Relaxed surfaces of CoRhFe2 (P4/mmm)

Miller indices refer to the conventional cell with roughly a = 2.9 Å, c = 5.8 Å. A slab's termination, or an adsorbate's site, needn't be the most stable one. Unless it was free, the lattice is the bulk crystal's, which may come from another functional.

A (102) slab (5 Co, 10 Fe and 5 Rh atoms, net moment 45.6 μB), relaxed in r2SCAN:
20
Lattice="2.9106 0 0 0 8.2645 0 0 0 22.7283" pbc="T T F"
Fe 1.455 8.205 7.138
Fe 1.455 4.233 7.246
Rh 0 2.107 7.325
Co 0 6.211 7.383
Fe 1.455 6.172 9.236
Rh 0 0.041 9.299
Fe 1.455 2.164 9.333
Co 0 4.162 9.302
Fe 1.455 4.123 11.305
Fe 1.455 0.105 11.423
Co 0 2.114 11.364
Rh 0 6.246 11.364
Co 0 0.067 13.426
Fe 1.455 2.064 13.395
Rh 0 4.187 13.429
Fe 1.455 6.32 13.492
Co 0 6.282 15.345
Rh 0 2.121 15.404
Fe 1.455 8.26 15.482
Fe 1.455 4.288 15.59

A (110) slab (5 Co, 10 Fe and 5 Rh atoms, net moment 45.5 μB), relaxed in r2SCAN:
20
Lattice="4.1162 0 0 0 5.8665 0 0 0 22.5724" pbc="T T F"
Fe 2.058 1.368 7.141
Fe 2.058 4.498 7.141
Rh 0 2.933 7.239
Co 0 0 7.323
Co 2.058 0 9.238
Fe 0 1.391 9.211
Rh 2.058 2.933 9.23
Fe 0 4.475 9.211
Co 0 0 11.286
Fe 2.058 1.385 11.286
Rh 0 2.933 11.286
Fe 2.058 4.482 11.286
Co 2.058 0 13.334
Rh 2.058 2.933 13.343
Fe 0 1.391 13.361
Fe 0 4.475 13.361
Co 0 0 15.25
Rh 0 2.933 15.333
Fe 2.058 1.368 15.431
Fe 2.058 4.498 15.431

A (101) slab (8 Co, 16 Fe and 8 Rh atoms, net moment 72.8 μB), relaxed in r2SCAN:
32
Lattice="2.9106 0 0 0 13.0976 0 0 0 24.7693" pbc="T T F"
Co 0 0.016 7.376
Fe 1.455 11.27 7.856
Fe 1.455 4.775 7.965
Rh 0 2.729 8.515
Rh 0 9.253 8.533
Fe 1.455 7.127 8.96
Fe 1.455 0.663 9.064
Co 0 5.296 9.831
Co 0 11.832 9.81
Fe 1.455 3.377 10.439
Fe 1.455 9.921 10.428
Rh 0 1.338 11.1
Rh 0 7.872 11.051
Fe 1.455 5.87 11.732
Fe 1.455 12.399 11.695
Co 0 3.967 12.388
Co 0 10.505 12.381
Fe 1.455 8.602 13.037
Fe 1.455 2.073 13.074
Rh 0 0.036 13.67
Rh 0 6.6 13.718
Fe 1.455 4.551 14.341
Fe 1.455 11.095 14.33
Co 0 9.176 14.938
Co 0 2.64 14.96
Fe 1.455 0.712 15.705
Fe 1.455 7.345 15.809
Rh 0 5.219 16.236
Rh 0 11.743 16.254
Fe 1.455 9.697 16.804
Fe 1.455 3.202 16.913
Co 0 1.358 17.393

A (001) slab (3 Co, 6 Fe and 3 Rh atoms, net moment 27.9 μB), relaxed in r2SCAN with the first 6 atoms held:
12
Lattice="2.9106 0 0 0 2.9106 0 0 0 30.3847" pbc="T T F"
Fe 1.455 1.455 11.482
Rh 0 0 13.036
Fe 1.455 1.455 14.591
Co 0 0 15.97
Fe 1.455 1.455 17.348
Rh 0 0 18.903
Rh 0 0 7.293
Fe 1.455 1.455 8.68
Co 0 0 10.124
Fe 1.455 1.455 20.456
Co 0 0 21.829
Fe 1.455 1.455 23.115

A (103) slab (14 Co, 28 Fe and 14 Rh atoms, net moment 127.8 μB), relaxed in r2SCAN:
56
Lattice="2.9106 0 0 0 21.039 0 0 0 25.7022" pbc="T T F"
Rh 0 1.743 7.328
Fe 1.455 3.748 7.654
Fe 1.455 14.252 7.76
Co 0 16.159 8.142
Co 0 5.652 8.157
Fe 1.455 18.166 8.243
Fe 1.455 7.651 8.29
Rh 0 9.727 8.879
Rh 0 20.22 8.851
Fe 1.455 11.818 9.168
Fe 1.455 1.266 9.251
Co 0 3.262 9.643
Co 0 13.762 9.614
Fe 1.455 5.251 9.962
Fe 1.455 15.771 9.96
Rh 0 7.329 10.435
Rh 0 17.857 10.406
Fe 1.455 9.41 10.862
Fe 1.455 19.928 10.86
Co 0 11.388 11.197
Co 0 0.864 11.254
Fe 1.455 13.344 11.549
Fe 1.455 2.837 11.569
Rh 0 15.422 12.044
Rh 0 4.912 12.067
Fe 1.455 6.981 12.536
Fe 1.455 17.504 12.496
Co 0 8.959 12.851
Co 0 19.479 12.851
Fe 1.455 0.415 13.206
Fe 1.455 10.937 13.167
Rh 0 13.006 13.635
Rh 0 2.496 13.658
Fe 1.455 15.081 14.133
Fe 1.455 4.574 14.153
Co 0 17.054 14.448
Co 0 6.531 14.506
Fe 1.455 8.508 14.84
Fe 1.455 19.029 14.842
Rh 0 0.062 15.296
Rh 0 10.589 15.267
Fe 1.455 2.147 15.742
Fe 1.455 12.667 15.74
Co 0 4.156 16.088
Co 0 14.656 16.059
Fe 1.455 6.1 16.535
Fe 1.455 16.652 16.451
Rh 0 8.191 16.823
Rh 0 18.738 16.851
Fe 1.455 10.267 17.412
Co 0 12.266 17.545
Fe 1.455 20.791 17.459
Co 0 1.759 17.56
Fe 1.455 3.666 17.942
Fe 1.455 14.17 18.049
Rh 0 16.175 18.374
